Relaxed point defects in ScGaS3 (Pnma)

Each is one defect in a periodic cell, named by the atoms that it adds and removes. Nearby atoms may have rearranged, and its site needn't be the most stable one. Unless it was free, the lattice is the bulk crystal's, which may come from another functional.

Sn in place of one Sc atom (Ga12S36Sc11Sn, charge +1), relaxed in r2SCAN:
60
Lattice="10.0766 0 0 0 11.126 0 0 0 12.3475" pbc="T T T"
S 9.253 2.772 1.198
S 9.255 6.491 1.212
S 9.255 10.212 1.201
Sn 1.004 0.927 1.38
Sc 1.033 4.671 1.403
Sc 1.034 8.312 1.404
S 2.732 2.74 1.457
S 2.754 6.49 1.466
S 2.735 10.241 1.453
S 6.042 0.927 2.145
S 6.058 4.63 2.144
S 6.053 8.354 2.139
Ga 7.365 2.769 2.496
Ga 7.366 6.491 2.488
Ga 7.364 10.21 2.496
Ga 2.353 2.804 3.729
Ga 2.335 6.492 3.723
Ga 2.358 10.167 3.724
S 0.996 0.922 3.972
S 1.007 4.636 4.025
S 1 8.346 4.026
S 7.802 2.781 4.722
S 7.8 6.49 4.718
S 7.802 10.204 4.723
Sc 6.09 0.928 4.775
Sc 6.09 4.637 4.776
Sc 6.092 8.343 4.771
S 4.222 2.782 4.977
S 4.224 6.491 4.961
S 4.224 10.199 4.975
S 5.851 0.927 7.388
S 5.856 4.634 7.393
S 5.858 8.344 7.39
Sc 3.992 2.782 7.615
S 2.285 4.633 7.637
Sc 3.992 6.49 7.598
S 2.285 8.347 7.637
Sc 3.994 10.196 7.611
S 2.278 0.923 7.666
S 9.081 2.781 8.294
S 9.078 6.49 8.302
S 9.075 10.203 8.295
Ga 7.741 0.931 8.627
Ga 7.749 4.642 8.632
Ga 7.748 8.341 8.632
Ga 2.733 0.927 9.898
Ga 2.707 4.636 9.874
Ga 2.708 8.344 9.874
S 4.04 2.785 10.231
S 4.026 6.489 10.217
S 4.037 10.195 10.23
S 7.32 0.926 10.869
Sc 9 2.8 10.874
S 7.322 4.647 10.878
Sc 9.046 6.491 10.91
S 7.322 8.335 10.878
Sc 9.001 10.182 10.876
S 0.81 0.928 11.148
S 0.817 4.626 11.135
S 0.818 8.355 11.137

Sn in place of one Sc atom (Ga12S36Sc11Sn, charge -1), relaxed in r2SCAN:
60
Lattice="10.0766 0 0 0 11.126 0 0 0 12.3475" pbc="T T T"
S 9.175 2.907 1.145
S 9.181 10.058 1.142
S 9.251 6.487 1.214
Sn 1.1 0.927 1.348
Sc 1.033 4.633 1.449
Sc 1.053 8.337 1.448
S 2.873 2.948 1.539
S 2.739 6.481 1.483
S 2.872 10.038 1.533
S 6.042 0.916 2.133
S 6.005 4.653 2.157
S 6.008 8.312 2.151
Ga 7.348 2.794 2.442
Ga 7.354 10.166 2.44
Ga 7.368 6.48 2.468
Ga 2.355 2.793 3.732
Ga 2.318 6.488 3.719
Ga 2.357 10.178 3.73
S 1.004 4.638 4.083
S 0.998 8.338 4.079
S 1.123 0.921 4.202
Sc 6.1 0.921 4.748
S 7.803 2.782 4.68
S 7.801 6.484 4.71
S 7.805 10.193 4.679
Sc 6.09 4.631 4.759
Sc 6.093 8.337 4.752
S 4.261 2.792 4.982
S 4.221 6.486 4.962
S 4.264 10.179 4.979
S 5.875 0.916 7.382
S 5.859 4.64 7.38
S 5.858 8.315 7.374
S 2.322 0.913 7.547
Sc 4.019 2.771 7.577
S 2.286 4.616 7.612
Sc 3.988 6.476 7.574
S 2.289 8.337 7.616
Sc 4.02 10.185 7.573
S 9.056 2.779 8.279
S 9.09 6.476 8.299
S 9.05 10.173 8.28
Ga 7.754 0.915 8.649
Ga 7.751 4.635 8.625
Ga 7.748 8.318 8.622
Ga 2.668 0.916 9.795
Ga 2.678 4.615 9.855
Ga 2.682 8.336 9.858
S 4.003 2.756 10.195
S 4.003 6.472 10.193
S 3.998 10.198 10.192
S 7.301 4.644 10.848
S 7.303 8.307 10.844
S 0.721 0.914 10.909
S 7.295 0.911 10.875
Sc 9.009 2.775 10.919
Sc 9.031 6.476 10.94
Sc 9.012 10.177 10.923
S 0.815 4.619 11.137
S 0.817 8.332 11.138

Sn in place of one Sc atom (Ga12S36Sc11Sn, atomic moments summing to 0.7 μB), relaxed in r2SCAN:
60
Lattice="10.0766 0 0 0 11.126 0 0 0 12.3475" pbc="T T T"
S 9.215 2.837 1.175
S 9.249 6.485 1.207
S 9.222 10.126 1.174
Sn 1.061 0.92 1.37
Sc 1.025 4.648 1.417
Sc 1.038 8.316 1.416
S 2.794 2.826 1.484
S 2.75 6.477 1.468
S 2.799 10.143 1.477
S 6.048 0.917 2.139
S 6.027 4.637 2.148
S 6.028 8.329 2.144
Ga 7.358 2.781 2.47
Ga 7.364 6.481 2.473
Ga 7.364 10.182 2.467
Ga 2.359 2.794 3.726
Ga 2.329 6.483 3.712
Ga 2.366 10.161 3.72
S 1.009 4.629 4.048
S 1.005 8.336 4.045
S 1.066 0.913 4.074
S 7.804 2.778 4.704
S 7.805 6.483 4.707
S 7.807 10.191 4.702
Sc 6.102 0.919 4.76
Sc 6.093 4.632 4.765
Sc 6.096 8.334 4.76
S 4.247 2.781 4.97
S 4.224 6.484 4.956
S 4.249 10.183 4.968
S 5.865 0.916 7.383
S 5.856 4.632 7.382
S 5.858 8.326 7.378
S 2.298 0.915 7.595
Sc 4.005 2.773 7.586
S 2.285 4.62 7.615
Sc 3.99 6.479 7.58
S 2.286 8.338 7.619
Sc 4.006 10.187 7.584
S 9.068 2.774 8.29
S 9.079 6.48 8.296
S 9.065 10.186 8.29
Ga 7.748 0.918 8.642
Ga 7.748 4.633 8.626
Ga 7.747 8.33 8.625
Ga 2.695 0.919 9.837
Ga 2.688 4.622 9.856
Ga 2.693 8.335 9.859
S 4.019 2.768 10.2
S 4.012 6.476 10.198
S 4.015 10.193 10.199
S 7.306 0.914 10.875
Sc 9.006 2.781 10.902
S 7.31 4.639 10.86
Sc 9.032 6.48 10.918
S 7.311 8.32 10.859
Sc 9.008 10.178 10.905
S 0.773 0.917 11.033
S 0.811 4.621 11.129
S 0.815 8.336 11.13

Sn in place of one Sc atom (Ga12S36Sc11Sn, charge +1), relaxed in HSE06:
60
Lattice="10.0766 0 0 0 11.126 0 0 0 12.3475" pbc="T T T"
S 9.26 2.776 1.197
S 9.249 6.491 1.205
S 9.261 10.207 1.197
Sn 1.005 0.927 1.386
Sc 1.031 4.68 1.404
Sc 1.031 8.301 1.404
S 2.721 2.746 1.452
S 2.76 6.49 1.46
S 2.723 10.235 1.453
S 6.047 0.927 2.149
S 6.061 4.628 2.142
S 6.059 8.354 2.139
Ga 7.368 2.77 2.497
Ga 7.366 6.491 2.486
Ga 7.368 10.21 2.496
Ga 2.355 2.809 3.725
Ga 2.345 6.49 3.716
Ga 2.356 10.167 3.725
S 1.006 0.926 3.964
S 1.01 4.64 4.018
S 1.007 8.341 4.019
S 7.79 2.781 4.726
S 7.789 6.491 4.718
S 7.79 10.202 4.726
Sc 6.085 0.927 4.769
Sc 6.086 4.638 4.767
Sc 6.086 8.342 4.765
S 4.222 2.783 4.977
S 4.226 6.491 4.966
S 4.222 10.199 4.977
S 5.848 0.927 7.384
S 5.855 4.635 7.386
S 5.855 8.343 7.385
Sc 3.997 2.785 7.619
S 2.294 4.634 7.641
Sc 3.997 6.49 7.606
S 2.295 8.344 7.64
Sc 3.998 10.195 7.618
S 2.29 0.925 7.667
S 9.071 2.781 8.298
S 9.073 6.49 8.305
S 9.068 10.2 8.299
Ga 7.736 0.93 8.632
Ga 7.743 4.643 8.634
Ga 7.742 8.339 8.634
Ga 2.738 0.929 9.899
Ga 2.704 4.639 9.879
Ga 2.704 8.342 9.878
S 4.039 2.79 10.229
S 4.026 6.489 10.217
S 4.037 10.19 10.227
S 7.331 0.926 10.875
Sc 9.005 2.802 10.873
S 7.327 4.646 10.882
Sc 9.044 6.49 10.904
S 7.327 8.334 10.882
Sc 9.005 10.179 10.874
S 0.812 4.629 11.139
S 0.813 8.35 11.14
S 0.81 0.928 11.151

Sn in place of one Sc atom (Ga12S36Sc11Sn, atomic moments summing to 0.7 μB), relaxed in HSE06:
60
Lattice="10.0766 0 0 0 11.126 0 0 0 12.3475" pbc="T T T"
S 9.221 2.843 1.171
S 9.241 6.484 1.202
S 9.225 10.116 1.169
Sn 1.069 0.919 1.379
Sc 1.018 4.655 1.422
Sc 1.03 8.306 1.42
S 2.786 2.836 1.48
S 2.75 6.476 1.464
S 2.79 10.13 1.481
S 6.052 0.919 2.14
S 6.025 4.635 2.148
S 6.027 8.332 2.145
Ga 7.362 2.784 2.464
Ga 7.358 6.482 2.468
Ga 7.366 10.179 2.462
Ga 2.362 2.801 3.723
Ga 2.339 6.481 3.709
Ga 2.365 10.159 3.724
S 1.012 4.634 4.043
S 1.011 8.33 4.041
S 1.079 0.918 4.073
S 7.796 2.778 4.699
S 7.795 6.482 4.704
S 7.797 10.188 4.699
Sc 6.098 0.919 4.75
Sc 6.089 4.631 4.756
Sc 6.09 8.332 4.753
S 4.248 2.782 4.972
S 4.228 6.482 4.962
S 4.249 10.182 4.972
S 5.861 0.917 7.376
S 5.856 4.634 7.377
S 5.857 8.325 7.376
S 2.31 0.916 7.587
Sc 4.009 2.775 7.591
S 2.294 4.623 7.621
Sc 3.994 6.48 7.588
S 2.295 8.336 7.619
Sc 4.01 10.185 7.59
S 9.061 2.777 8.295
S 9.077 6.479 8.301
S 9.059 10.183 8.296
Ga 7.744 0.919 8.638
Ga 7.743 4.634 8.631
Ga 7.743 8.327 8.63
Ga 2.69 0.919 9.832
Ga 2.688 4.626 9.863
Ga 2.69 8.336 9.861
S 4.012 2.768 10.199
S 4.013 6.479 10.197
S 4.01 10.193 10.198
S 7.317 0.915 10.875
Sc 9.011 2.783 10.901
S 7.317 4.639 10.866
Sc 9.033 6.48 10.913
S 7.317 8.32 10.866
Sc 9.012 10.177 10.903
S 0.773 0.916 11.038
S 0.81 4.624 11.135
S 0.813 8.335 11.134

Sn in place of one Sc atom (Ga12S36Sc11Sn, charge -1), relaxed in HSE06:
60
Lattice="10.0766 0 0 0 11.126 0 0 0 12.3475" pbc="T T T"
S 9.17 2.923 1.141
S 9.177 10.039 1.139
S 9.247 6.486 1.209
Sn 1.107 0.923 1.354
S 2.871 2.962 1.536
Sc 1.03 4.638 1.454
S 2.739 6.478 1.481
Sc 1.047 8.327 1.453
S 2.875 10.013 1.536
S 6.042 0.919 2.137
S 6.001 4.656 2.161
S 6.007 8.315 2.156
Ga 7.346 2.799 2.443
Ga 7.355 10.167 2.441
Ga 7.366 6.483 2.464
Ga 2.36 2.795 3.728
Ga 2.32 6.485 3.717
Ga 2.362 10.174 3.729
S 1.005 4.638 4.078
S 1.003 8.334 4.076
S 1.141 0.922 4.206
Sc 6.096 0.919 4.741
S 7.792 2.783 4.683
S 7.794 6.482 4.707
Sc 6.088 8.332 4.747
S 7.794 10.186 4.682
Sc 6.085 4.633 4.751
S 4.265 2.791 4.983
S 4.221 6.484 4.967
S 4.266 10.174 4.982
S 5.874 0.915 7.377
S 5.856 4.644 7.375
S 5.857 8.313 7.372
S 2.338 0.914 7.54
Sc 4.025 2.773 7.579
S 2.296 4.617 7.618
Sc 3.991 6.478 7.581
S 2.296 8.338 7.616
Sc 4.025 10.184 7.577
S 9.05 2.785 8.286
S 9.087 6.476 8.305
S 9.047 10.17 8.287
Ga 7.755 0.916 8.644
Ga 7.745 4.638 8.627
Ga 7.744 8.317 8.625
Ga 2.666 0.918 9.79
Ga 2.677 4.621 9.862
Ga 2.678 8.337 9.86
S 3.998 2.759 10.189
S 4.004 6.477 10.192
S 3.996 10.198 10.187
S 7.308 8.309 10.849
S 0.717 0.914 10.896
S 7.304 0.912 10.872
Sc 9.012 2.777 10.918
S 7.309 4.645 10.851
Sc 9.032 6.478 10.935
Sc 9.014 10.177 10.92
S 0.811 4.621 11.142
S 0.814 8.332 11.141
